Relaxed structures: P4/mcc NbTe4(110) on Pm-3m AuZn(110)

2 cells of NbTe4(110) on 9 of AuZn(110), with [1-10] along [2-21]; the film is strained by +1.7% and −3.4% in the plane and +0.0% along its normal. The learned potential PET-MAD placed the film on the substrate, for up to three pairs of terminations. DFT then relaxed up to 6 Å on each side of the interface, with the rest of the substrate held and the rest of the film rigid, and the same atoms of each slab alone.

The strained slab of P4/mcc NbTe4(110) alone (12 Nb and 48 Te atoms), relaxed in r2SCAN+rVV10:
60
Lattice="3.1399 8.8809 0 -12.5594 4.4404 0 0 0 26.88" pbc="T T F"
Te 1.492 4.632 6.737
Te -4.789 6.849 6.743
Te -1.29 6.755 6.74
Te -7.571 8.973 6.736
Te -2.134 4.362 7.709
Te -8.417 6.582 7.707
Te 2.339 7.023 7.71
Te -3.944 9.242 7.713
Nb 0.104 5.691 8.973
Nb -3.04 6.801 8.975
Nb -6.186 7.914 8.974
Nb -9.321 9.022 8.971
Te 0.919 3.009 9.672
Te -5.362 5.232 9.674
Te -0.719 8.371 9.672
Te -7 10.593 9.672
Te -1.758 5.425 11.174
Te 1.961 5.953 11.176
Te -8.041 7.646 11.174
Te -4.321 8.174 11.176
Te -2.731 2.682 11.257
Te -9.011 4.902 11.257
Te 2.929 8.697 11.256
Te -3.351 10.917 11.256
Te 0.834 2.765 12.576
Te -5.446 4.985 12.576
Te -0.639 8.612 12.573
Te -6.919 10.832 12.573
Nb -1.472 1.247 13.428
Nb -4.611 2.358 13.431
Nb -7.752 3.467 13.428
Nb -10.891 4.579 13.431
Te -2.306 3.876 14.281
Te -8.586 6.097 14.281
Te 2.502 7.501 14.286
Te -3.778 9.721 14.286
Te 0.401 1.554 15.638
Te -5.878 3.774 15.638
Te -0.208 9.822 15.635
Te -6.488 12.043 15.635
Te 1.373 4.305 15.678
Te -4.907 6.525 15.678
Te -1.182 7.069 15.682
Te -7.462 9.289 15.682
Te -2.228 4.106 17.181
Te -8.508 6.326 17.181
Te 2.425 7.273 17.186
Te -3.855 9.493 17.186
Nb 0.099 5.689 17.868
Nb -3.039 6.802 17.868
Nb -6.18 7.909 17.868
Nb -9.319 9.022 17.868
Te 1.012 3.268 19.137
Te -5.267 5.488 19.137
Te -0.808 8.122 19.131
Te -7.088 10.342 19.131
Te -1.665 5.708 20.107
Te 1.858 5.678 20.118
Te -7.944 7.928 20.107
Te -4.422 7.898 20.118
